Relaxed point defects in Al4SnBi2Te (I-42m)

Each is one defect in a periodic cell, named by the atoms that it adds and removes. Nearby atoms may have rearranged, and its site needn't be the most stable one. Unless it was free, the lattice is the bulk crystal's, which may come from another functional.

One interstitial Te atom (Al24Bi12Sn6Te7, charge -2), loosely relaxed in r2SCAN+rVV10:
49
Lattice="3.1352 -9.4057 -6.2931 3.1352 9.4057 -6.2931 9.4057 -3.1352 6.2931" pbc="T T T"
Bi 6.291 -3.138 -9.475
Al 7.972 -1.46 -8.042
Al 4.697 1.613 -7.917
Al 4.667 -4.643 -7.849
Sn 9.642 -2.888 -6.529
Te 6.311 -6.198 -6.349
Te 6.313 0.006 -6.336
Sn 9.567 2.884 -6.34
Sn 3.132 -3.224 -6.201
Te 13.143 -0.243 -5.557
Al 4.152 -7.538 -5.08
Al 8.046 -4.419 -5.017
Al 14.118 -4.727 -4.814
Al 4.695 -1.613 -4.799
Al 4.67 4.627 -4.795
Al 11.08 -1.55 -4.687
Al 7.904 1.592 -4.742
Bi 5.77 -9.247 -3.76
Bi 9.331 -6.08 -3.278
Bi 6.389 -3.109 -3.233
Bi 3.19 0.015 -3.188
Bi 6.315 3.166 -3.153
Bi 12.551 -3.256 -3.109
Bi 9.491 0.042 -3.131
Bi 3.351 -6.139 -2.907
Te 8.795 -9.885 -2.303
Al 7.38 -7.684 -2.17
Al 7.854 -1.489 -1.584
Al 4.783 1.545 -1.57
Al 7.987 4.758 -1.628
Al 11.061 -4.87 -1.505
Al 11.004 1.616 -1.468
Al 5.074 -4.71 -1.391
Al 1.674 -1.468 -1.446
Te 9.479 -3.161 -0.062
Sn 6.21 -0.092 -0.088
Sn 12.577 -0.004 -0.088
Sn 12.421 6.206 -0.147
Te 3.214 -3.186 -0.008
Te 9.309 3.063 0.058
Al 8.068 -5.052 1.324
Al 11.083 -1.505 1.482
Al 4.749 -1.485 1.624
Al 11.151 -7.691 1.934
Al 7.329 1.073 1.985
Bi 6.341 -3.543 2.652
Bi 9.491 -0.095 3.163
Bi 9.476 -6.156 3.324
Al 7.816 -1.938 4.376

One interstitial Te atom (Al24Bi12Sn6Te7, charge -1, atomic moments summing to 0.6 μB), loosely relaxed in r2SCAN+rVV10:
49
Lattice="3.1352 -9.4057 -6.2931 3.1352 9.4057 -6.2931 9.4057 -3.1352 6.2931" pbc="T T T"
Bi 6.315 -3.142 -9.49
Al 7.968 -1.455 -8.058
Al 4.687 -4.61 -7.868
Al 4.677 1.591 -7.905
Sn 9.603 -2.906 -6.555
Te 6.308 -6.182 -6.363
Te 6.308 -0.004 -6.354
Sn 9.492 2.969 -6.314
Sn 3.148 -3.197 -6.24
Te 13.309 -0.511 -5.577
Al 4.179 -7.532 -5.156
Al 8.004 -4.385 -5.023
Al 14.121 -4.75 -4.813
Al 4.675 -1.589 -4.798
Al 7.886 1.576 -4.75
Al 4.679 4.602 -4.788
Al 11.058 -1.635 -4.71
Bi 5.834 -9.281 -3.788
Bi 9.311 -6.023 -3.294
Bi 6.367 -3.072 -3.237
Bi 3.188 0.046 -3.192
Bi 9.52 0.04 -3.176
Bi 12.549 -3.286 -3.098
Bi 6.311 3.138 -3.145
Bi 3.32 -6.184 -2.952
Te 8.687 -9.741 -2.22
Al 7.31 -7.523 -2.181
Al 7.875 -1.474 -1.602
Al 7.95 4.714 -1.591
Al 11.024 -4.858 -1.494
Al 1.737 -1.565 -1.521
Al 4.784 1.534 -1.544
Al 11.01 1.596 -1.474
Al 5.028 -4.69 -1.443
Sn 12.524 6.08 -0.162
Te 9.46 -3.139 -0.051
Sn 6.242 -0.091 -0.068
Sn 12.565 -0.018 -0.068
Te 3.234 -3.219 0
Te 9.307 3.029 0.072
Al 8.019 -4.977 1.361
Al 11.035 -1.49 1.509
Al 4.809 -1.537 1.619
Al 11.165 -7.733 1.803
Al 7.33 1.143 1.984
Bi 6.408 -3.457 2.859
Bi 9.454 -0.048 3.198
Bi 9.478 -6.228 3.253
Al 7.862 -1.813 4.584

One interstitial Bi atom (Al24Bi13Sn6Te6, charge +1), relaxed in r2SCAN+rVV10:
49
Lattice="3.1352 -9.4057 -6.2931 3.1352 9.4057 -6.2931 9.4057 -3.1352 6.2931" pbc="T T T"
Bi 6.276 -3.229 -9.407
Bi 9.409 -0.165 -9.44
Bi 6.567 2.752 -9.184
Al 4.687 -4.823 -7.851
Al 7.885 -1.725 -7.79
Al 4.61 1.456 -7.779
Sn 3.338 -3.023 -6.455
Te 6.31 -6.33 -6.269
Sn 9.471 -3.206 -6.292
Te 12.564 -0.052 -6.293
Te 6.337 -0.05 -6.257
Sn 15.615 -3.16 -6.218
Sn 9.488 3.027 -6.243
Sn 3.222 3.073 -6.24
Te 6.348 6.228 -6.218
Al 4.766 -8.036 -4.799
Al 10.97 -1.661 -4.767
Al 7.927 -4.694 -4.749
Al 14.159 -4.736 -4.683
Al 4.753 -1.606 -4.674
Al 7.912 1.587 -4.708
Al 4.711 4.614 -4.71
Bi 2.621 -3.947 -3.713
Bi 9.357 -6.39 -3.178
Bi 9.424 -0.079 -3.169
Bi 9.491 6.123 -3.159
Bi 6.341 -3.194 -3.102
Bi 12.489 -3.243 -3.131
Bi 3.16 -0.038 -3.086
Bi 6.296 3.078 -3.112
Bi 12.417 3.228 -2.881
Al 10.992 -11.101 -1.528
Al 7.769 -7.95 -1.549
Al 10.878 -4.832 -1.524
Al 7.818 -1.527 -1.514
Al 10.99 1.328 -1.457
Al 4.803 1.46 -1.498
Al 7.84 4.675 -1.532
Al 4.859 -4.812 -1.43
Al 1.583 -1.491 -1.374
Te 9.458 -3.093 0.016
Sn 6.29 -0.064 0.044
Te 9.44 3.057 0.026
Al 9.836 -6.67 0.411
Al 7.919 -4.823 1.442
Al 7.817 1.461 1.549
Al 4.843 -1.617 1.62
Al 11.085 -1.535 1.603
Bi 9.379 -0.093 3.158

One interstitial Bi atom (Al24Bi13Sn6Te6, charge -1), loosely relaxed in r2SCAN+rVV10:
49
Lattice="3.1352 -9.4057 -6.2931 3.1352 9.4057 -6.2931 9.4057 -3.1352 6.2931" pbc="T T T"
Bi 6.371 -3.155 -9.335
Al 4.7 -4.744 -7.862
Al 7.858 -1.483 -7.834
Al 4.777 1.555 -7.817
Te 6.276 -6.33 -6.269
Sn 3.208 -3.18 -6.346
Sn 9.229 -3.04 -6.329
Te 12.562 -0.093 -6.254
Sn 3.235 2.982 -6.321
Sn 9.42 3.079 -6.266
Te 6.316 6.22 -6.284
Te 6.281 -0.006 -6.25
Sn 3.133 9.217 -6.167
Te 11.549 -5.18 -5.93
Al 10.994 -1.823 -4.778
Al 4.629 4.626 -4.771
Al 4.656 -7.961 -4.746
Al 14.109 -4.879 -4.726
Al 7.924 -4.717 -4.717
Al 4.659 -1.678 -4.725
Al 7.93 1.563 -4.712
Bi 9.436 -0.184 -3.258
Bi 6.337 -9.41 -3.159
Bi 3.184 -6.292 -3.156
Bi 6.205 3.046 -3.222
Bi 9.445 -6.351 -3.075
Bi 6.31 -3.166 -3.12
Bi 12.669 -3.182 -3.071
Bi 3.133 -0.046 -3.134
Al 11.256 1.224 -1.9
Al 7.461 5.004 -1.898
Al 7.824 -7.842 -1.477
Al 4.797 -4.794 -1.529
Al 11.058 -4.759 -1.517
Al 1.542 -1.578 -1.501
Al 7.82 -1.531 -1.515
Al 4.74 1.486 -1.534
Al 11.038 -11.21 -1.388
Te 9.42 -3.162 0.022
Sn 6.325 0.047 -0.022
Bi 10.364 2.034 0.442
Al 11.097 -7.825 1.485
Al 7.795 -4.79 1.545
Al 4.814 -1.489 1.482
Al 7.882 1.5 1.544
Al 11.006 -1.518 1.601
Bi 9.507 -6.286 3.064
Bi 6.298 -3.107 3.087
Bi 9.311 -0.153 3.295

One interstitial Bi atom (Al24Bi13Sn6Te6, charge -3), loosely relaxed in r2SCAN+rVV10:
49
Lattice="3.1352 -9.4057 -6.2931 3.1352 9.4057 -6.2931 9.4057 -3.1352 6.2931" pbc="T T T"
Bi 6.321 -3.087 -9.511
Bi 6.149 3.105 -9.524
Al 7.921 -1.561 -7.909
Al 4.616 1.558 -7.854
Al 4.902 -4.346 -7.499
Te 6.141 -0.155 -6.455
Sn 9.318 -3.141 -6.291
Te 12.353 -0.111 -6.285
Te 6.33 -6.223 -6.21
Sn 9.189 2.912 -6.218
Sn 3.217 3.092 -6.202
Sn 3.1 -2.941 -6.02
Al 4.756 4.734 -4.858
Al 4.592 -7.861 -4.836
Al 14.203 -4.585 -4.835
Al 7.825 -4.593 -4.666
Al 10.779 -1.625 -4.699
Al 7.623 1.36 -4.675
Bi 2.993 -0.676 -4.002
Al 2.446 2.081 -3.827
Bi 5.884 -3.223 -3.4
Al 5.77 -0.382 -3.386
Bi 6.266 -9.371 -3.262
Bi 9.314 -6.406 -3.306
Bi 12.473 -3.184 -3.199
Bi 9.333 6.242 -3.18
Bi 12.381 3.018 -3.136
Bi 6.188 3.145 -3.138
Bi 9.267 -0.109 -3.016
Bi 11.945 -8.325 -2.159
Al 4.234 1.5 -1.93
Al 1.581 -1.552 -1.802
Al 11.13 -10.97 -1.737
Al 10.99 -4.978 -1.646
Al 4.714 -4.889 -1.557
Al 7.531 -1.831 -1.643
Al 7.701 -7.803 -1.529
Al 7.713 4.734 -1.525
Al 10.975 1.383 -1.425
Sn 6.062 0.077 -0.32
Te 9.218 -3.477 -0.247
Te 3.182 -3.091 -0.123
Te 9.388 3.12 0.017
Al 4.781 -1.48 1.43
Al 7.767 1.307 1.362
Al 10.853 -7.834 1.454
Al 7.634 -4.899 1.477
Bi 9.165 -1.122 1.929
Sn 9.494 -3.143 6.081

One interstitial Bi atom (Al24Bi13Sn6Te6, charge +2, atomic moments summing to 0.5 μB), loosely relaxed in r2SCAN+rVV10:
49
Lattice="3.1352 -9.4057 -6.2931 3.1352 9.4057 -6.2931 9.4057 -3.1352 6.2931" pbc="T T T"
Bi 9.359 -0.192 -9.471
Bi 6.274 -3.243 -9.381
Bi 6.583 2.771 -9.145
Al 4.658 -4.838 -7.859
Al 7.884 -1.74 -7.768
Al 4.623 1.467 -7.748
Sn 3.29 -3.036 -6.457
Te 6.305 -6.317 -6.271
Sn 9.477 -3.215 -6.274
Te 12.559 -0.08 -6.318
Te 6.363 -0.031 -6.254
Sn 9.603 2.974 -6.251
Sn 15.627 -3.169 -6.211
Sn 3.221 3.093 -6.241
Te 6.36 6.2 -6.232
Al 4.751 -7.999 -4.804
Al 14.184 -4.758 -4.683
Al 7.915 -4.687 -4.737
Al 10.969 -1.679 -4.741
Al 4.723 -1.563 -4.716
Al 7.958 1.591 -4.696
Al 4.713 4.615 -4.699
Bi 2.644 -3.919 -3.689
Bi 9.349 -6.397 -3.165
Bi 9.426 -0.097 -3.154
Bi 6.298 -3.172 -3.137
Bi 12.54 -3.24 -3.128
Bi 3.148 -0.021 -3.102
Bi 6.306 3.07 -3.128
Bi 9.425 6.136 -3.145
Bi 12.413 3.256 -2.884
Al 7.772 -8.031 -1.611
Al 10.874 -4.798 -1.552
Al 11.016 -11.131 -1.545
Al 7.778 -1.516 -1.52
Al 10.99 1.332 -1.467
Al 4.793 1.474 -1.511
Al 7.821 4.643 -1.511
Al 4.945 -4.817 -1.393
Al 1.604 -1.482 -1.372
Te 9.444 -3.088 0.002
Sn 6.279 -0.035 0.044
Te 9.454 3.057 0.026
Al 9.823 -6.75 0.461
Al 7.892 -4.742 1.481
Al 7.826 1.475 1.548
Al 4.825 -1.602 1.586
Al 11.075 -1.52 1.586
Bi 9.363 -0.102 3.144

One interstitial Bi atom (Al24Bi13Sn6Te6, charge -4, atomic moments summing to 0.4 μB), loosely relaxed in r2SCAN+rVV10:
49
Lattice="3.1352 -9.4057 -6.2931 3.1352 9.4057 -6.2931 9.4057 -3.1352 6.2931" pbc="T T T"
Bi 6.331 -3.083 -9.533
Bi 6.149 3.104 -9.516
Al 7.904 -1.552 -7.904
Al 4.606 1.552 -7.853
Al 4.937 -4.464 -7.603
Te 6.105 -0.189 -6.474
Sn 9.304 -3.132 -6.279
Te 12.384 -0.139 -6.278
Te 6.35 -6.242 -6.177
Sn 9.175 2.852 -6.199
Sn 3.197 3.079 -6.19
Sn 3.238 -2.955 -6.022
Al 4.744 4.725 -4.873
Al 4.586 -7.872 -4.829
Al 14.181 -4.575 -4.822
Al 10.795 -1.635 -4.689
Al 7.587 1.298 -4.651
Al 7.803 -4.557 -4.621
Bi 2.994 -0.521 -3.98
Al 2.334 2.329 -3.734
Bi 6.275 -9.393 -3.271
Bi 9.314 -6.402 -3.3
Bi 5.88 -3.177 -3.342
Bi 12.45 -3.215 -3.158
Al 5.746 -0.337 -3.249
Bi 12.44 3.029 -3.165
Bi 9.325 6.214 -3.211
Bi 6.168 3.145 -3.139
Bi 9.298 -0.109 -2.997
Bi 11.933 -8.336 -2.19
Al 4.145 1.542 -1.967
Al 1.6 -1.503 -1.809
Al 11.025 -5.066 -1.598
Al 7.566 -1.811 -1.576
Al 7.717 -7.836 -1.519
Al 4.74 -4.908 -1.544
Al 7.691 4.739 -1.525
Al 11.026 1.404 -1.444
Sn 6.026 0.123 -0.36
Te 9.248 -3.555 -0.241
Te 3.18 -3.091 -0.134
Te 9.39 3.12 0.006
Al 7.734 1.31 1.33
Al 10.929 -7.806 1.404
Al 4.79 -1.481 1.391
Al 7.638 -4.937 1.456
Bi 9.089 -1.144 1.834
Al 8.033 -1.596 4.466
Sn 9.474 -3.148 6.085

One interstitial Sn atom (Al24Bi12Sn7Te6, charge +4), relaxed in r2SCAN+rVV10:
49
Lattice="3.1352 -9.4057 -6.2931 3.1352 9.4057 -6.2931 9.4057 -3.1352 6.2931" pbc="T T T"
Bi 6.167 -3.044 -9.425
Al 4.322 1.87 -8.096
Al 7.806 -1.384 -8.036
Al 4.708 -4.696 -7.829
Te 6.249 0.451 -6.739
Te 6.357 -6.28 -6.348
Sn 3.195 -3.196 -6.282
Sn 9.277 -3.026 -6.31
Te 6.155 6.375 -6.249
Al 7.793 1.908 -5.067
Al 4.741 -7.9 -4.833
Al 14.102 -4.556 -4.761
Sn 7.189 -1.576 -4.841
Al 10.919 -1.544 -4.847
Al 4.487 4.802 -4.793
Al 7.983 -4.824 -4.695
Al 4.498 -2.187 -4.239
Bi 9.323 0.157 -3.387
Bi 6.391 -9.371 -3.273
Bi 3.083 -6.291 -3.327
Bi 6.118 3.185 -3.312
Bi 12.389 -3.127 -3.209
Bi 12.437 3.139 -3.179
Bi 9.635 -6.35 -3.144
Bi 3.187 -0.105 -3.1
Bi 6.392 -3.702 -2.632
Al 7.85 -7.757 -1.664
Al 7.624 4.793 -1.716
Al 1.383 -1.478 -1.55
Al 4.807 1.492 -1.59
Al 11.048 -10.929 -1.544
Al 11.06 -4.719 -1.453
Al 7.859 -1.549 -1.52
Al 10.813 1.704 -1.491
Al 4.258 -4.96 -1.299
Sn 6.48 -6.025 -0.184
Te 9.389 -9.339 -0.066
Sn 12.388 0.159 -0.062
Sn 12.492 -12.467 0.01
Te 9.494 -3.081 0.048
Sn 6.366 0.057 -0.045
Te 9.25 3.332 -0.031
Al 4.847 -1.51 1.446
Al 10.911 -7.728 1.495
Al 11.191 -1.569 1.526
Al 7.972 1.46 1.505
Al 7.802 -4.583 1.596
Bi 9.552 -0.061 3.12
Bi 6.239 -3.034 3.196

One interstitial Sn atom (Al24Bi12Sn7Te6, charge -2), loosely relaxed in r2SCAN+rVV10:
49
Lattice="3.1352 -9.4057 -6.2931 3.1352 9.4057 -6.2931 9.4057 -3.1352 6.2931" pbc="T T T"
Sn 6.377 -0.146 -12.397
Bi 9.428 0.008 -9.355
Bi 6.295 3.092 -9.405
Bi 6.493 -3.141 -9.235
Al 4.684 -4.722 -7.89
Al 4.811 1.452 -7.748
Al 8.096 -1.681 -7.629
Sn 3.194 2.977 -6.4
Te 6.312 -6.28 -6.261
Sn 3.196 -3.186 -6.327
Te 6.24 6.227 -6.329
Te 6.383 -0.112 -6.216
Te 12.597 -0.086 -6.238
Sn 9.4 3.076 -6.191
Sn 9.551 -3.168 -6.113
Al 4.517 4.645 -4.827
Al 4.718 -7.88 -4.698
Al 7.928 -4.698 -4.697
Al 4.664 -1.674 -4.723
Al 14.236 -4.891 -4.62
Al 11.046 -1.632 -4.599
Al 7.894 1.559 -4.648
Bi 6.179 3.168 -3.277
Bi 3.139 -0.004 -3.172
Bi 12.579 3.037 -3.169
Bi 6.28 -3.189 -3.109
Bi 12.669 -3.218 -3.097
Bi 9.453 -0.024 -3.065
Bi 9.399 -6.312 -3.047
Al 7.53 5.051 -1.876
Al 1.518 -1.553 -1.574
Al 4.75 1.587 -1.613
Al 4.777 -4.822 -1.485
Al 11.053 -4.759 -1.503
Al 7.799 -1.554 -1.515
Al 10.934 -11.407 -1.369
Al 7.822 -7.818 -1.424
Al 11.029 1.504 -1.425
Te 9.795 4.187 -1.09
Sn 6.267 0.08 -0.115
Te 9.377 -3.191 0.036
Sn 9.985 2.215 0.949
Al 4.586 -1.304 1.304
Al 11.103 -7.826 1.534
Al 10.985 -1.495 1.551
Al 7.723 -4.764 1.661
Al 7.68 1.339 1.712
Bi 6.145 -2.848 2.868
Bi 9.304 -0.247 3.356

One interstitial Sn atom (Al24Bi12Sn7Te6, charge -4), loosely relaxed in r2SCAN+rVV10:
49
Lattice="3.1352 -9.4057 -6.2931 3.1352 9.4057 -6.2931 9.4057 -3.1352 6.2931" pbc="T T T"
Sn 6.398 -0.206 -12.342
Bi 6.237 3.163 -9.433
Bi 6.758 -3.245 -8.884
Al 4.418 -4.865 -8.345
Al 8.301 -1.418 -7.71
Al 4.76 1.597 -7.651
Al 13.706 -2.607 -7.477
Te 6.243 -6.289 -6.43
Te 6.404 -0.061 -6.285
Te 12.594 -0.096 -6.285
Sn 9.402 3.091 -6.284
Sn 9.555 -3.046 -6.135
Al 7.942 -4.739 -4.861
Al 4.67 -1.766 -4.905
Al 4.678 -7.788 -4.778
Al 4.447 4.788 -4.818
Al 7.931 1.544 -4.693
Al 11.127 -1.62 -4.566
Al 14.578 -4.964 -4.323
Bi 6.057 3.065 -3.418
Bi 3.13 -0.091 -3.314
Bi 6.416 -9.208 -3.21
Bi 9.528 -6.326 -3.238
Bi 6.302 -3.222 -3.235
Bi 12.802 -3.178 -3.072
Bi 12.429 3.085 -3.11
Bi 9.526 0.049 -3.036
Al 7.281 4.979 -1.973
Al 4.702 1.486 -1.67
Al 11.101 -4.769 -1.612
Al 7.817 -1.568 -1.637
Al 1.503 -1.525 -1.622
Al 7.94 -7.71 -1.499
Al 4.766 -4.764 -1.542
Al 10.775 1.778 -1.201
Te 9.334 4.055 -0.707
Sn 12.58 -6.451 -0.191
Sn 6.385 0.122 -0.2
Te 9.386 -3.207 -0.064
Te 3.12 -3.106 -0.075
Sn 12.446 0.013 -0.077
Al 4.711 -1.244 1.243
Al 10.997 -7.752 1.518
Al 7.713 -4.735 1.556
Al 10.89 -1.468 1.579
Sn 10.302 2.1 1.566
Al 7.88 1.099 1.768
Bi 5.961 -3.014 2.828
Bi 9.038 -0.786 3.499

One interstitial Sn atom (Al24Bi12Sn7Te6, charge +1, atomic moments summing to 0.4 μB), relaxed in r2SCAN+rVV10:
49
Lattice="3.1352 -9.4057 -6.2931 3.1352 9.4057 -6.2931 9.4057 -3.1352 6.2931" pbc="T T T"
Bi 6.357 -3.109 -9.452
Al 7.936 -1.586 -7.78
Al 4.705 1.644 -7.813
Al 4.812 -4.754 -7.694
Sn 9.435 -3.188 -6.325
Te 6.287 0.004 -6.304
Te 12.548 -0.03 -6.29
Sn 9.392 3.135 -6.292
Te 6.409 -6.371 -6.227
Sn 3.179 -3.162 -6.249
Al 14.171 -4.607 -4.86
Al 4.709 -1.613 -4.758
Al 10.894 -1.63 -4.795
Al 7.874 1.629 -4.753
Al 4.636 4.63 -4.836
Al 4.688 -7.916 -4.747
Al 7.947 -4.66 -4.732
Bi 6.293 -9.44 -3.167
Bi 3.174 -6.298 -3.17
Bi 6.288 -3.164 -3.175
Bi 3.154 -0.042 -3.168
Bi 9.384 -0.029 -3.208
Bi 6.211 3.128 -3.209
Bi 9.366 -6.333 -3.092
Sn 12.564 -6.314 -3.133
Bi 12.524 -3.075 -3.116
Al 11.035 1.498 -1.677
Al 7.755 4.761 -1.675
Al 4.767 -4.764 -1.564
Al 1.53 -1.567 -1.587
Al 7.777 -1.519 -1.578
Al 4.791 1.471 -1.574
Al 10.984 -11.074 -1.519
Al 7.742 -7.853 -1.481
Al 10.941 -4.692 -1.389
Te 9.418 3.155 -0.28
Sn 0.074 0.012 -0.061
Sn 12.499 0.006 -0.066
Te 3.145 -3.152 -0.041
Te 9.337 -3.061 0.048
Sn 6.291 -0.018 -0.031
Al 11.043 -7.836 1.539
Al 7.78 -4.766 1.535
Al 4.764 -1.524 1.501
Al 11.076 -1.533 1.533
Al 7.849 1.504 1.454
Bi 9.434 -6.283 3.074
Bi 6.273 -3.127 3.092
Bi 9.461 -0.096 3.213

One interstitial Sn atom (Al24Bi12Sn7Te6, charge -1, atomic moments summing to 0.4 μB), loosely relaxed in r2SCAN+rVV10:
49
Lattice="3.1352 -9.4057 -6.2931 3.1352 9.4057 -6.2931 9.4057 -3.1352 6.2931" pbc="T T T"
Sn 6.263 -0.186 -12.408
Bi 9.42 0.03 -9.359
Bi 6.262 3.101 -9.362
Bi 6.613 -3.195 -9.108
Al 4.74 -4.736 -7.839
Al 4.611 1.673 -7.67
Al 8.101 -1.574 -7.559
Sn 3.236 -3.165 -6.355
Te 6.285 -6.337 -6.215
Sn 9.552 -3.216 -6.162
Te 6.289 -0.013 -6.248
Te 12.576 -0.04 -6.226
Sn 9.422 3.114 -6.195
Al 4.576 4.712 -4.805
Al 4.621 -7.936 -4.677
Al 7.943 -4.737 -4.706
Al 4.689 -1.667 -4.73
Al 11.097 -1.731 -4.661
Al 7.911 1.543 -4.711
Al 14.373 -4.894 -4.398
Bi 6.154 3.087 -3.329
Bi 9.405 -0.163 -3.193
Bi 3.148 -0.031 -3.152
Bi 9.468 -6.338 -3.097
Bi 6.295 -3.21 -3.134
Bi 12.685 -3.189 -3.012
Al 7.503 4.959 -1.924
Al 10.947 1.529 -1.762
Al 1.489 -1.549 -1.552
Al 4.736 1.571 -1.585
Al 7.829 -7.771 -1.458
Al 4.78 -4.802 -1.491
Al 11.046 -4.766 -1.499
Al 7.785 -1.586 -1.517
Al 10.938 -11.266 -1.337
Te 9.774 3.888 -1.329
Sn 6.272 0.054 -0.109
Te 9.383 -3.187 0.035
Te 3.128 -3.142 -0.029
Sn 12.333 0.121 0.041
Sn 10.04 2.317 0.981
Al 4.63 -1.322 1.373
Al 11.184 -7.838 1.481
Al 10.954 -1.544 1.611
Al 7.744 -4.756 1.684
Al 7.755 1.261 1.695
Bi 9.553 -6.354 3.03
Bi 6.174 -2.861 2.952
Bi 9.345 -0.232 3.401

Te in place of one Al atom (Al23Bi12Sn6Te7, charge +1), relaxed in r2SCAN+rVV10:
48
Lattice="3.1352 -9.4057 -6.2931 3.1352 9.4057 -6.2931 9.4057 -3.1352 6.2931" pbc="T T T"
Bi 6.248 -3.099 -9.559
Bi 9.406 -0.303 -9.197
Bi 5.979 3.119 -9.197
Al 4.692 -4.601 -7.935
Al 7.723 -1.806 -7.679
Al 4.49 1.42 -7.678
Te 6.577 -5.952 -6.674
Sn 3.183 -3.15 -6.325
Sn 9.523 -3.1 -6.251
Te 6.263 -0.034 -6.218
Al 7.946 -4.623 -4.805
Al 7.958 1.619 -4.774
Al 4.683 4.657 -4.769
Al 14.065 -4.633 -4.738
Al 4.621 -1.64 -4.713
Al 10.95 -1.528 -4.722
Te 4.677 -7.876 -4.579
Bi 9.368 -6.332 -3.222
Bi 6.262 -3.196 -3.195
Bi 3.159 0.042 -3.151
Bi 6.359 3.166 -3.239
Bi 12.429 -3.192 -3.129
Bi 9.383 -0.002 -3.113
Al 7.786 -7.799 -1.564
Al 4.833 1.596 -1.639
Al 7.803 4.773 -1.569
Al 11.033 -10.902 -1.548
Al 10.938 -4.856 -1.531
Al 4.769 -4.788 -1.546
Al 7.734 -1.563 -1.548
Al 1.587 -1.486 -1.529
Al 11.029 1.523 -1.548
Sn 12.428 6.216 -0.052
Te 9.423 -9.349 0.024
Sn 6.314 -6.271 -0.017
Te 3.161 -3.139 -0.021
Te 9.399 -3.144 -0.024
Sn 6.246 0.028 -0.05
Sn 12.514 0.022 0.034
Te 9.404 3.142 -0.039
Al 11.049 -7.742 1.532
Al 7.806 -4.732 1.539
Al 4.774 -1.513 1.509
Al 10.999 -1.535 1.544
Al 7.796 1.504 1.49
Bi 9.421 0.037 3.106
Bi 9.429 -6.234 3.171
Bi 6.312 -3.097 3.16

Te in place of one Al atom (Al23Bi12Sn6Te7, charge +2, atomic moments summing to 0.6 μB), relaxed in r2SCAN+rVV10:
48
Lattice="3.1352 -9.4057 -6.2931 3.1352 9.4057 -6.2931 9.4057 -3.1352 6.2931" pbc="T T T"
Bi 6.262 -3.135 -9.532
Bi 9.44 -0.288 -9.209
Bi 5.993 3.135 -9.207
Al 4.633 -4.613 -7.92
Al 7.701 -1.768 -7.694
Al 4.502 1.403 -7.7
Te 6.533 -5.984 -6.629
Sn 3.157 -3.138 -6.317
Sn 9.515 -3.083 -6.297
Te 6.256 -0.03 -6.211
Al 7.927 -4.596 -4.787
Al 7.949 1.614 -4.755
Al 4.698 4.65 -4.78
Al 14.069 -4.653 -4.705
Al 4.611 -1.636 -4.713
Al 10.938 -1.537 -4.718
Te 4.693 -7.87 -4.608
Bi 9.369 -6.319 -3.232
Bi 6.243 -3.181 -3.183
Bi 3.148 0.041 -3.156
Bi 6.357 3.181 -3.216
Bi 12.42 -3.2 -3.132
Bi 9.382 -0.006 -3.107
Al 11.029 1.525 -1.554
Al 4.832 1.571 -1.638
Al 7.826 4.779 -1.571
Al 11.036 -10.908 -1.546
Al 7.793 -7.78 -1.548
Al 4.778 -4.787 -1.528
Al 10.924 -4.846 -1.526
Al 7.74 -1.564 -1.549
Al 1.598 -1.503 -1.534
Sn 12.443 6.199 -0.052
Te 9.42 -9.361 0.015
Sn 6.311 -6.271 0.006
Te 3.17 -3.137 -0.014
Te 9.396 -3.141 -0.025
Sn 6.259 0.027 -0.048
Sn 12.537 0.026 0.004
Te 9.416 3.154 -0.035
Al 11.028 -7.743 1.526
Al 7.816 -4.73 1.542
Al 4.795 -1.524 1.502
Al 11.016 -1.539 1.517
Al 7.8 1.518 1.484
Bi 9.418 0.021 3.078
Bi 9.426 -6.235 3.174
Bi 6.328 -3.094 3.157

Al in place of one Te atom (Al25Bi12Sn6Te5, charge +1), relaxed in r2SCAN+rVV10:
48
Lattice="3.1352 -9.4057 -6.2931 3.1352 9.4057 -6.2931 9.4057 -3.1352 6.2931" pbc="T T T"
Bi 6.27 -3.146 -9.541
Al 7.768 -1.445 -8.019
Al 4.805 1.48 -8.025
Al 4.717 -4.601 -7.834
Te 6.289 -6.215 -6.274
Sn 15.653 -3.127 -6.276
Sn 3.31 -2.955 -6.309
Sn 9.255 -2.98 -6.334
Al 6.233 0.002 -6.312
Sn 3.236 2.941 -6.312
Te 6.246 6.243 -6.298
Sn 9.249 2.961 -6.236
Al 10.933 -1.528 -4.861
Al 4.656 -7.845 -4.796
Al 14.095 -4.681 -4.813
Al 4.662 4.583 -4.8
Al 7.915 -4.61 -4.711
Al 4.882 -1.472 -4.603
Al 7.747 1.476 -4.568
Bi 12.483 -3.112 -3.256
Bi 6.316 -9.344 -3.227
Bi 3.134 -6.204 -3.231
Bi 12.541 3.101 -3.166
Bi 9.455 -6.227 -3.114
Bi 3.122 -0.053 -3.088
Bi 9.429 -0.083 -3.107
Bi 6.19 3.138 -3.068
Bi 9.365 6.287 -3.136
Bi 6.284 -3.2 -3.04
Al 11.062 -11.007 -1.57
Al 11.089 1.436 -1.557
Al 7.782 -7.754 -1.546
Al 4.712 -4.822 -1.49
Al 11.062 -4.669 -1.516
Al 7.823 -1.583 -1.466
Al 1.462 -1.539 -1.501
Al 4.697 1.501 -1.469
Al 7.733 4.799 -1.536
Te 9.47 -9.329 -0.057
Te 9.387 3.101 -0.054
Sn 6.298 0.001 -0.003
Te 9.365 -3.212 0.09
Al 11.107 -7.657 1.468
Al 4.753 -1.53 1.492
Al 7.671 -4.847 1.601
Al 11.039 -1.582 1.582
Al 7.79 1.521 1.557
Bi 9.458 0.039 3.145
